Relaxed structures: Co7Al2

In Co7Al2, the spins of the Co atoms were started parallel, alternating in sign from one plane of Co to the next, or absent. Indices refer to the conventional cell of the ordered crystal (P-3m1). On the cubic axes of the simpler crystal in which Al and Co aren't told apart, (11-20) is of the type {110}. The atoms, the lattice and the sizes of the moments relaxed in each state.

Co7Al2 (P-3m1), spins ferromagnetic, relaxed in PBEsol (VASP):
{"group": "P-3m1", "cell": {"a": 3.947, "c": 7.283}, "sites": [["Al", "2d", "1/3", "2/3", 0.7817], ["Co", "1a", 0, 0, 0], ["Co", "2c", 0, 0, 0.334], ["Co", "2d", "1/3", "2/3", 0.1129], ["Co", "2d", "1/3", "2/3", 0.4502]]}

Co7Al2 (started in P-3m1), spins alternating (11-20) planes, relaxed in PBEsol (VASP):
{"group": "C2/m", "cell": {"a": 7.738, "b": 3.483, "c": 7.389, "beta": 107.84}, "sites": [["Al", "4i", 0.167, 0.5, 0.2228], ["Co", "2a", 0, 0, 0], ["Co", "4i", 0.0005, 0, 0.6617], ["Co", "4i", 0.1601, 0.5, 0.5526], ["Co", "4i", 0.1661, 0.5, 0.8888]]}

Co7Al2 (P-3m1), no spin, relaxed in PBEsol (VASP):
{"group": "P-3m1", "cell": {"a": 3.923, "c": 7.179}, "sites": [["Al", "2d", "1/3", "2/3", 0.7945], ["Co", "1a", 0, 0, 0], ["Co", "2c", 0, 0, 0.3355], ["Co", "2d", "1/3", "2/3", 0.1303], ["Co", "2d", "1/3", "2/3", 0.4654]]}
